Relaxed crystal structures

K3PdH5 (P4/mbm), relaxed in PBE:
{"group": "P4/mbm", "cell": {"a": 7.456, "c": 5.838}, "sites": [["K", "2a", 0, 0, 0], ["K", "4h", 0.1836, 0.6836, 0.5], ["Pd", "2d", 0, 0.5, 0], ["H", "2b", 0, 0, 0.5], ["H", "8k", 0.388, 0.888, 0.1989]]}

KCaH3 (Pnma), relaxed in PBE:
{"group": "Pnma", "cell": {"a": 6.318, "b": 8.925, "c": 6.306}, "sites": [["K", "4c", 0.0158, 0.25, 0.9968], ["Ca", "4b", 0, 0, 0.5], ["H", "4c", 0.4863, 0.25, 0.0561], ["H", "8d", 0.2787, 0.0291, 0.7211]]}

K2LiScH6 (Fm-3m), relaxed in PBE:
{"group": "Fm-3m", "cell": {"a": 8.281}, "sites": [["K", "8c", 0.25, 0.25, 0.25], ["Sc", "4a", 0, 0, 0], ["Li", "4b", 0.5, 0.5, 0.5], ["H", "24e", 0.2422, 0, 0]]}

KYbH3 (Pnma), relaxed in PBE:
{"group": "Pnma", "cell": {"a": 6.281, "b": 8.884, "c": 6.284}, "sites": [["K", "4c", 0.0021, 0.25, 0.9997], ["Yb", "4b", 0, 0, 0.5], ["H", "4c", 0.4981, 0.25, 0.0256], ["H", "8d", 0.2618, 0.0129, 0.7382]]}

K2Y2H5 (R-3m), relaxed in PBE:
{"group": "R-3m", "cell": {"a": 3.727, "c": 42.595}, "sites": [["K", "6c", 0, 0, 0.7926], ["Y", "6c", 0, 0, 0.3676], ["H", "6c", 0, 0, 0.6841], ["H", "6c", 0, 0, 0.0485], ["H", "3b", 0, 0, 0.5]]}

K2Y2H7 (R-3m), relaxed in PBE:
{"group": "R-3m", "cell": {"a": 3.8, "c": 40.831}, "sites": [["K", "6c", 0, 0, 0.1253], ["Y", "6c", 0, 0, 0.704], ["H", "6c", 0, 0, 0.3527], ["H", "6c", 0, 0, 0.0497], ["H", "6c", 0, 0, 0.7555], ["H", "3b", 0, 0, 0.5]]}

KSrH3 (P4/nmm), relaxed in PBE:
{"group": "P4/nmm", "origin": 2, "cell": {"a": 3.878, "c": 12.062}, "sites": [["K", "2c", 0.25, 0.25, 0.6161], ["Sr", "2c", 0.25, 0.25, 0.1185], ["H", "2a", 0.75, 0.25, 0], ["H", "2c", 0.25, 0.25, 0.8276], ["H", "2c", 0.25, 0.25, 0.3666]]}

KLaH3 (P4/nmm), relaxed in PBE:
{"group": "P4/nmm", "origin": 2, "cell": {"a": 3.717, "c": 12.16}, "sites": [["K", "2c", 0.25, 0.25, 0.6179], ["La", "2c", 0.25, 0.25, 0.1266], ["H", "2a", 0.75, 0.25, 0], ["H", "2c", 0.25, 0.25, 0.8334], ["H", "2c", 0.25, 0.25, 0.3569]]}

K2SrSmH6 (P4/nmm), relaxed in PBE:
{"group": "P4/nmm", "origin": 2, "cell": {"a": 3.849, "c": 23.436}, "sites": [["K", "2c", 0.25, 0.25, 0.3149], ["K", "2c", 0.25, 0.25, 0.5624], ["Sr", "2c", 0.25, 0.25, 0.8233], ["Sm", "2c", 0.25, 0.25, 0.0565], ["H", "2a", 0.75, 0.25, 0], ["H", "4f", 0.75, 0.25, 0.114], ["H", "2c", 0.25, 0.25, 0.2042], ["H", "2c", 0.25, 0.25, 0.6923], ["H", "2c", 0.25, 0.25, 0.4389]]}

K2LiYH5 (P4/nmm), relaxed in PBE:
{"group": "P4/nmm", "origin": 2, "cell": {"a": 3.8, "c": 18.91}, "sites": [["K", "2c", 0.25, 0.25, 0.2676], ["K", "2c", 0.25, 0.25, 0.5775], ["Li", "2c", 0.25, 0.25, 0.8357], ["Y", "2c", 0.25, 0.25, 0.0662], ["H", "2a", 0.75, 0.25, 0], ["H", "4f", 0.75, 0.25, 0.1377], ["H", "2c", 0.25, 0.25, 0.7315], ["H", "2c", 0.25, 0.25, 0.4226]]}

K4Li2Y3H10 (I4/mmm), relaxed in PBE:
{"group": "I4/mmm", "cell": {"a": 3.773, "c": 51.425}, "sites": [["K", "4e", 0, 0, 0.3721], ["K", "4e", 0, 0, 0.212], ["Li", "4e", 0, 0, 0.086], ["Y", "2a", 0, 0, 0], ["Y", "4e", 0, 0, 0.4508], ["H", "8g", 0, 0.5, 0.0249], ["H", "8g", 0, 0.5, 0.0747], ["H", "4e", 0, 0, 0.1225]]}

K4Li2Sm3H10 (I4/mmm), relaxed in PBE:
{"group": "I4/mmm", "cell": {"a": 3.859, "c": 51.122}, "sites": [["K", "4e", 0, 0, 0.3706], ["K", "4e", 0, 0, 0.2116], ["Li", "4e", 0, 0, 0.0893], ["Sm", "2a", 0, 0, 0], ["Sm", "4e", 0, 0, 0.4486], ["H", "8g", 0, 0.5, 0.0261], ["H", "8g", 0, 0.5, 0.0784], ["H", "4e", 0, 0, 0.1262]]}

K4Li2Y3H11 (I4mm), relaxed in PBE:
{"group": "I4mm", "cell": {"a": 3.776, "c": 48.403}, "sites": [["K", "2a", 0, 0, 0.6367], ["K", "2a", 0, 0, 0.2217], ["K", "2a", 0, 0, 0.8059], ["K", "2a", 0, 0, 0.3688], ["Li", "2a", 0, 0, 0.0929], ["Li", "2a", 0, 0, 0.9106], ["Y", "2a", 0, 0, 0.0018], ["Y", "2a", 0, 0, 0.5539], ["Y", "2a", 0, 0, 0.4497], ["H", "4b", 0, 0.5, 0.0283], ["H", "4b", 0, 0.5, 0.9753], ["H", "4b", 0, 0.5, 0.0812], ["H", "4b", 0, 0.5, 0.9223], ["H", "2a", 0, 0, 0.1319], ["H", "2a", 0, 0, 0.3113], ["H", "2a", 0, 0, 0.8712]]}

K4Li2Y3H10 (I4mm), relaxed in PBE:
{"group": "I4mm", "cell": {"a": 3.783, "c": 49.726}, "sites": [["K", "2a", 0, 0, 0.6265], ["K", "2a", 0, 0, 0.1894], ["K", "2a", 0, 0, 0.7781], ["K", "2a", 0, 0, 0.3574], ["Li", "2a", 0, 0, 0.0844], ["Li", "2a", 0, 0, 0.9114], ["Y", "2a", 0, 0, -0.0048], ["Y", "2a", 0, 0, 0.5462], ["Y", "2a", 0, 0, 0.4448], ["H", "4b", 0, 0.5, 0.0211], ["H", "4b", 0, 0.5, 0.9699], ["H", "4b", 0, 0.5, 0.0725], ["H", "4b", 0, 0.5, 0.9181], ["H", "2a", 0, 0, 0.1223], ["H", "2a", 0, 0, 0.6817]]}
